Relaxed surfaces of Ti8O15 (C2/m)

Miller indices refer to the conventional cell with roughly a = 21.3 Å, b = 3.8 Å, c = 6.6 Å, beta = 108.6°. A slab's termination, or an adsorbate's site, needn't be the most stable one. Unless it was free, the lattice is the bulk crystal's, which may come from another functional.

A (10-1) slab (120 O and 64 Ti atoms, net moment 4 μB), relaxed in r2SCAN:
184
Lattice="7.6749 0 0 -0.0001 20.5911 0 0 0 31.4602" pbc="T T F"
O 0.031 17.844 7.105
O 3.806 17.844 7.106
O 0.014 15.257 8.469
O 3.823 15.257 8.469
Ti 3.839 17.179 8.567
Ti 7.673 17.179 8.567
O 5.755 10.084 9.005
O 5.756 17.427 9.247
O 1.918 17.408 9.296
O 0.061 12.585 9.792
O 3.776 12.586 9.791
O 3.84 19.327 9.76
O 7.671 19.327 9.76
Ti 3.842 14.448 10
Ti 7.669 14.448 10
Ti 1.918 19.182 10.128
Ti 5.756 19.137 10.155
O 5.757 0.55 10.345
O 1.919 0.578 10.33
O 5.756 7.615 10.529
O 1.916 7.681 10.459
Ti 5.756 9.525 10.516
O 1.918 14.619 10.618
O 5.756 14.594 10.571
Ti 0.002 0.42 10.76
Ti 3.84 0.42 10.761
Ti 1.919 9.579 10.895
O 3.838 16.315 10.948
O 7.674 16.314 10.948
O 3.862 9.757 11.172
O 7.649 9.758 11.172
Ti 1.919 16.57 11.345
Ti 0.024 11.778 11.363
Ti 3.812 11.778 11.362
Ti 5.756 16.485 11.42
O 1.918 4.982 11.748
O 5.757 18.332 11.718
O 1.919 18.386 11.704
O 5.755 4.942 11.76
O 5.756 11.648 11.802
O 1.918 11.594 11.854
Ti 5.756 6.748 12.035
Ti 1.918 6.82 11.971
O 0.032 13.603 12.202
O 3.805 13.603 12.201
O 0.006 0 12.459
O 3.835 0 12.46
O 3.838 7.023 12.559
O 7.673 7.022 12.558
Ti 5.755 13.805 12.717
Ti 1.918 13.992 12.667
O 1.918 8.919 12.797
O 1.918 2.315 13.037
O 5.755 9.066 13.009
O 5.756 15.625 12.993
O 1.918 15.734 12.986
O 5.756 2.297 13.051
Ti 1.918 4.131 13.331
Ti 3.868 9.012 13.254
Ti 7.643 9.01 13.253
Ti 5.755 4.097 13.359
O 0.098 10.939 13.609
O 3.738 10.94 13.608
O 3.836 4.308 13.869
O 7.674 4.308 13.868
Ti 5.755 10.944 13.999
O 0.003 18.064 14.046
O 3.838 18.064 14.046
O 1.918 6.096 14.135
O 5.755 6.123 14.129
Ti 1.917 11.316 14.158
O 5.756 12.878 14.178
Ti 0.001 19.892 14.18
Ti 3.84 19.89 14.18
O 1.918 13.094 14.263
Ti 0.012 6.406 14.614
Ti 3.824 6.407 14.614
O 1.92 20.038 14.595
O 5.757 20.035 14.587
Ti 1.917 1.468 14.654
Ti 5.754 1.453 14.678
O 0.042 8.162 14.889
O 3.792 8.163 14.889
O 0.002 1.306 15.091
O 3.834 1.306 15.092
O 3.841 15.319 15.237
O 7.672 15.319 15.237
O 1.917 3.383 15.413
O 5.755 3.387 15.41
Ti 3.844 17.066 15.535
Ti 7.671 17.067 15.534
O 5.755 10.3 15.688
O 1.92 10.511 15.772
Ti 0.004 3.744 15.926
Ti 3.831 3.745 15.925
O 1.92 17.424 16.05
O 5.757 17.428 16.047
O 0.003 5.492 16.223
O 3.833 5.492 16.223
O 3.841 19.505 16.369
O 7.673 19.505 16.369
O 3.882 12.648 16.571
O 7.633 12.649 16.571
Ti 3.851 14.404 16.847
Ti 7.663 14.405 16.846
Ti 5.758 19.343 16.806
Ti 1.921 19.358 16.782
O 1.918 0.776 16.873
O 5.755 0.773 16.865
O 5.757 7.717 17.197
Ti 3.835 0.921 17.28
Ti 7.674 0.919 17.28
O 1.919 7.933 17.282
Ti 5.758 9.495 17.302
O 1.92 14.688 17.332
O 5.757 14.715 17.326
O 3.837 2.748 17.415
O 7.672 2.747 17.414
Ti 1.92 9.867 17.461
O 0.001 16.503 17.592
O 3.839 16.503 17.591
O 3.937 9.871 17.852
O 7.577 9.872 17.851
Ti 1.92 16.715 18.101
Ti 5.757 16.681 18.13
Ti 0.032 11.801 18.207
Ti 3.806 11.799 18.206
O 1.919 18.514 18.409
O 5.756 18.496 18.423
O 5.756 5.077 18.474
O 1.919 5.187 18.467
O 1.92 11.745 18.451
Ti 1.919 7.006 18.744
O 5.757 11.892 18.663
Ti 5.756 6.82 18.794
O 0.001 13.789 18.902
O 3.837 13.788 18.902
O 3.84 0.22 19
O 7.668 0.22 19.001
O 3.87 7.208 19.259
O 7.643 7.208 19.259
Ti 1.919 14.064 19.426
Ti 5.756 13.991 19.489
O 5.756 9.217 19.606
O 1.918 2.479 19.742
O 1.919 9.163 19.658
O 5.756 15.83 19.712
O 1.92 15.869 19.7
O 5.756 2.425 19.756
Ti 1.919 4.326 20.04
Ti 5.756 4.241 20.115
Ti 3.863 9.033 20.098
Ti 7.651 9.033 20.097
O 0.026 11.053 20.288
O 3.813 11.054 20.289
O 0.001 4.497 20.512
O 3.837 4.497 20.512
Ti 5.756 11.232 20.565
Ti 3.835 20.391 20.7
Ti 7.673 20.391 20.7
O 5.757 6.192 20.842
O 1.919 6.217 20.889
Ti 1.919 11.286 20.944
O 1.919 13.197 20.931
O 5.759 13.131 21.002
O 5.755 20.233 21.13
O 1.918 20.261 21.115
Ti 5.757 1.629 21.332
Ti 1.919 1.674 21.306
Ti 0.006 6.363 21.46
Ti 3.832 6.363 21.46
O 0.004 1.484 21.7
O 3.834 1.484 21.7
O 3.899 8.226 21.669
O 7.614 8.226 21.668
O 1.919 3.384 22.214
O 5.757 3.403 22.164
O 1.92 10.727 22.455
Ti 0.002 3.632 22.893
Ti 3.836 3.632 22.893
O 3.852 5.554 22.992
O 7.661 5.554 22.991
O 3.869 2.967 24.355
O 7.644 2.967 24.355

A (511) slab (90 O and 48 Ti atoms), relaxed in r2SCAN:
138
Lattice="7.6707 0 0 -2.0716 14.2702 0 0 0 30.2752" pbc="T T F"
O 6.249 5.665 7.718
O 3.198 5.524 7.916
Ti 4.783 4.727 8.222
O -0.149 1.317 8.399
O 4.816 7.865 8.593
O 5.185 3.005 8.765
O 0.098 8.153 8.781
Ti 6.408 6.934 9.035
O 2.565 1.087 9.115
Ti 3.285 6.8 9.334
O -1.444 10.414 9.51
Ti 0.941 0.259 9.599
Ti 6.843 2.379 9.584
O 0.584 3.694 9.694
O 2.799 8.521 9.827
O 4.84 5.633 9.871
O 5.023 13.274 9.913
Ti 4.491 9.204 10.048
Ti 0.038 9.348 10.132
Ti 3.757 1.889 10.151
O 5.439 1.132 10.328
O 1.212 10.727 10.26
O -0.39 6.074 10.53
O -0.155 13.068 10.624
O 3.498 3.593 10.744
Ti 5.712 11.744 10.748
O 5.997 8.244 10.783
O 2.307 6.061 11.002
O 4.247 10.765 11.037
O 0.246 1.308 11.104
Ti 0.781 4.749 11.079
Ti 4.01 14.095 11.546
O 6.491 3.637 11.566
Ti 4.868 4.487 11.621
Ti 1.096 11.976 11.576
O 2.577 13.06 11.582
O 0.644 8.378 11.817
O 3.062 1.291 11.889
O -0.733 10.932 12.136
Ti 1.573 0.14 12.159
Ti 6.564 7.108 12.249
O 5.064 6.109 12.414
O 5.489 13.115 12.38
Ti 2.088 7.205 12.485
O 1.368 3.601 12.639
O 3.301 8.458 12.679
O 6.024 1.108 12.937
O 0.356 5.991 12.915
Ti 7.311 2.332 12.955
O 1.758 10.805 13.08
O 4.26 3.784 13.348
Ti 0.027 9.557 13.37
O 0.303 13.063 13.379
Ti 2.742 2.454 13.515
O 6.338 8.37 13.516
O 1.083 1.233 13.832
Ti -1.602 11.908 13.847
O 4.616 10.845 13.927
O 2.623 6.102 14.105
Ti 3.179 9.775 14.069
O 7.095 3.592 14.319
Ti 0.767 4.78 14.401
O 1.288 8.582 14.529
Ti 1.582 12.14 14.549
O 2.954 13.317 14.555
Ti 4.019 4.91 14.82
O -0.254 10.886 14.837
O 3.348 1.338 15.08
O 5.29 6.098 15.136
O -1.754 13.238 15.139
O 2.259 3.728 15.195
O 3.79 8.45 15.438
Ti 1.589 0.156 15.455
O 0.582 6.019 15.721
Ti 1.954 7.196 15.726
O 2.248 10.754 15.746
Ti 4.84 0.286 15.874
O 6.184 1.473 15.956
Ti 0.357 9.56 16.207
O 0.913 13.234 16.17
O -1.08 8.49 16.348
O 4.524 3.832 16.443
Ti 5.138 7.428 16.428
Ti 2.865 2.612 16.76
O 4.868 10.966 16.759
O 1.347 1.282 16.927
O 3.233 6.273 16.896
Ti 3.509 9.779 16.905
O 1.778 8.531 17.195
Ti 5.967 2.734 17.32
O -0.417 3.957 17.339
O 3.18 13.345 17.36
O 4.24 1.464 17.636
O 0.235 10.877 17.596
Ti 1.448 12.131 17.79
O 5.718 6.221 17.896
O -1.528 13.227 17.861
Ti 4.642 12.228 18.026
Ti 4.035 4.926 18.117
O 4.269 8.404 18.139
O 2.545 3.775 18.386
O 2.892 10.958 18.458
Ti 0.739 0.579 18.654
O 6.787 1.429 18.71
Ti -0.474 5.241 18.729
O 0.959 6.276 18.693
Ti 2.44 7.36 18.699
Ti 4.826 0.316 19.196
O 5.361 3.757 19.171
O -0.711 8.571 19.238
O 1.228 13.275 19.273
O 2.11 1.473 19.531
Ti 5.494 7.592 19.527
O 5.209 11.092 19.492
O 3.69 6.268 19.651
O 3.926 13.262 19.745
O 0.169 3.933 19.947
O 2.324 8.609 20.015
Ti 1.851 3.176 20.124
Ti 3.498 9.988 20.143
Ti -0.955 10.131 20.227
O 6.183 6.061 20.362
O 0.737 10.814 20.449
O -1.304 13.703 20.405
O 5.023 1.372 20.581
Ti 6.435 2.687 20.691
Ti 4.667 4.806 20.676
O 4.98 8.922 20.765
Ti 0.251 12.536 20.942
O 3.042 3.979 21.16
Ti 4.799 12.401 21.24
O 0.423 2.061 21.51
O 3.438 11.183 21.494
O -1.281 11.471 21.682
O 5.756 3.749 21.876
Ti 0.824 0.339 22.053
O 0.338 13.812 22.359
O 4.958 13.671 22.557

A (31-1) slab (60 O and 32 Ti atoms), relaxed in r2SCAN with the first 32 atoms held:
92
Lattice="7.6707 0 0 -2.0633 10.8436 0 0 0 27.2404" pbc="T T F"
Ti 0.305 0.703 11.436
O 3.41 8.979 11.474
O 1.99 3.912 11.682
O -1.479 9.817 11.838
O 4.804 4.699 12.043
O 1.352 10.426 12.248
O -0.053 5.487 12.404
O 6.197 0.42 12.612
Ti 1.631 8.696 12.65
Ti 0.157 3.558 12.915
Ti 4.824 9.184 12.88
O 2.44 6.279 12.958
Ti 3.359 4.296 13.056
O 0.801 1.601 13.17
O 5.09 7.458 13.289
O 3.471 2.501 13.582
O 0.385 7.942 13.659
O 6.437 2.985 13.951
O 3.055 8.842 14.07
Ti 0.497 6.147 14.184
O 1.416 4.164 14.282
Ti 3.699 6.885 14.326
Ti 6.703 1.259 14.36
Ti 2.225 1.747 14.59
O 5.33 10.023 14.629
O 3.91 4.956 14.836
O 2.504 0.017 14.993
O -0.947 5.744 15.197
O 5.335 0.626 15.402
O 1.866 6.531 15.558
O 0.446 1.464 15.766
Ti 3.551 9.74 15.805
O 5.521 4.254 6.813
O 2.091 10.354 6.9
O -0.688 6.513 7.817
Ti 4.34 3.43 8.006
Ti -0.872 4.732 7.989
O 5.153 1.746 8.075
Ti 1.03 9.696 8.179
Ti 3.5 10.625 8.211
O -0.097 3.051 8.513
O 1.526 7.959 8.459
O 2.622 3.582 8.591
O 4.093 8.898 8.613
O -0.688 9.19 8.716
O 5.469 4.366 9.332
Ti -0.305 7.529 9.299
O 2.081 10.32 9.58
Ti 6.036 2.384 9.724
Ti 1.323 3.295 9.842
O 0.396 5.205 9.838
Ti 2.968 8.112 9.782
O 6.553 0.536 10.063
O 3.161 6.345 10.106
O 1.485 1.473 10.332
O 6.087 6.904 10.492
O 4.551 1.99 10.81
Ti 6.242 5.202 11.045
O 1.148 7.761 10.955
Ti 1.74 5.845 11.144
O -0.505 3.079 11.158
Ti 4.792 0.293 11.273
Ti -0.935 10.15 15.967
Ti 2.117 4.598 16.096
O 4.362 7.364 16.083
Ti 5.285 5.241 16.196
O 2.708 2.682 16.285
O -0.695 8.453 16.431
O 5.44 3.539 16.748
O 2.371 8.97 16.908
O 0.695 4.098 17.135
O 4.974 9.908 17.178
O 3.46 5.238 17.402
Ti 2.533 7.148 17.398
Ti 0.888 2.331 17.459
Ti 5.491 8.059 17.517
O 1.775 0.123 17.66
Ti 4.162 2.914 17.941
O 6.058 6.077 17.908
O 4.544 1.253 18.524
O -0.237 1.545 18.627
O 1.234 6.861 18.649
O 3.953 7.392 18.727
O 2.33 2.484 18.781
Ti -1.707 10.662 19.029
Ti 2.826 0.747 19.061
Ti -0.484 7.013 19.234
O -1.297 8.697 19.165
Ti 4.728 5.711 19.251
O 4.544 3.93 19.423
O 1.766 0.089 20.34
O 6.006 6.189 20.427
